Relaxed crystal structures

Zn2Ga2O5 (R3m), relaxed in r2SCAN:
{"group": "R3m", "cell": {"a": 3.182, "c": 33.668}, "sites": [["Zn", "3a", 0, 0, 0], ["Zn", "3a", 0, 0, 0.1598], ["Ga", "3a", 0, 0, 0.4133], ["Ga", "3a", 0, 0, 0.5798], ["O", "3a", 0, 0, 0.08], ["O", "3a", 0, 0, 0.2183], ["O", "3a", 0, 0, 0.3538], ["O", "3a", 0, 0, 0.4729], ["O", "3a", 0, 0, 0.9415]]}

Be2B2O5 (P21), relaxed in r2SCAN:
{"group": "P2_1", "cell": {"a": 7.099, "b": 4.258, "c": 4.494, "beta": 109.33}, "sites": [["B", "2a", 0.1943, 0.0146, 0.7732], ["Be", "2a", 0.6052, 0.0162, 0.9508], ["B", "2a", -0.0004, -0.002, 0.1746], ["Be", "2a", 0.4007, 0.0365, 0.3779], ["O", "2a", 0.8185, 0.8579, 0.1894], ["O", "2a", 0.0368, 0.8551, 0.8856], ["O", "2a", 0.1746, 0.9408, 0.4479], ["O", "2a", 0.3845, 0.9036, 0.0063], ["O", "2a", 0.5837, 0.8962, 0.6246]]}

Be2B2O5 (C2), relaxed in r2SCAN:
{"group": "C2", "cell": {"a": 3.734, "b": 17.512, "c": 3.814, "beta": 90.17}, "sites": [["Be", "2a", 0, 0, 0], ["Be", "2b", 0, 0.501, 0.5], ["Be", "2a", 0, 0.1941, 0], ["Be", "2b", 0, 0.8884, 0.5], ["B", "2b", 0, 0.0964, 0.5], ["B", "2b", 0, 0.6949, 0.5], ["B", "2a", 0, 0.7917, 0], ["B", "2a", 0, 0.39, 0], ["O", "4c", 0.2144, 0.0468, 0.2774], ["O", "4c", 0.2365, 0.1493, 0.701], ["O", "4c", 0.3002, 0.2431, 0.2379], ["O", "4c", 0.2557, 0.3434, 0.7954], ["O", "4c", 0.2209, 0.4398, 0.2376]]}

Be2Al2O5 (C2/c), relaxed in r2SCAN:
{"group": "C2/c", "cell": {"a": 13.469, "b": 4.818, "c": 6.897, "beta": 140.19}, "sites": [["Al", "8f", 0.8057, 0.5241, -0.0162], ["Be", "8f", 0.0347, 0.1882, 0.1069], ["O", "4e", 0, 0.3528, 0.25], ["O", "8f", 0.1084, 0.8493, 0.2493], ["O", "8f", 0.1899, 0.3211, 0.2537]]}

Be2B2O5 (C2), relaxed in r2SCAN:
{"group": "C2", "cell": {"a": 8.623, "b": 3.754, "c": 5.647, "beta": 135.68}, "sites": [["Be", "4c", 0.3952, 0, 0.6059], ["B", "4c", 0.2012, 0.0295, 0.8043], ["O", "4c", 0.1298, 0.2912, 0.911], ["O", "4c", 0.2227, 0.7131, 0.317], ["O", "2b", 0, 0.7996, 0.5]]}

Be2B2O5 (C2), relaxed in r2SCANh:
{"group": "C2", "cell": {"a": 3.722, "b": 17.465, "c": 3.8, "beta": 90.17}, "sites": [["Be", "2a", 0, 0, 0], ["Be", "2b", 0, 0.5011, 0.5], ["Be", "2a", 0, 0.1943, 0], ["Be", "2b", 0, 0.8889, 0.5], ["B", "2b", 0, 0.0967, 0.5], ["B", "2b", 0, 0.6952, 0.5], ["B", "2a", 0, 0.7921, 0], ["B", "2a", 0, 0.3903, 0], ["O", "4c", 0.2144, 0.047, 0.2775], ["O", "4c", 0.2363, 0.1496, 0.7009], ["O", "4c", 0.3001, 0.2434, 0.2377], ["O", "4c", 0.256, 0.3438, 0.7955], ["O", "4c", 0.2211, 0.4401, 0.2376]]}
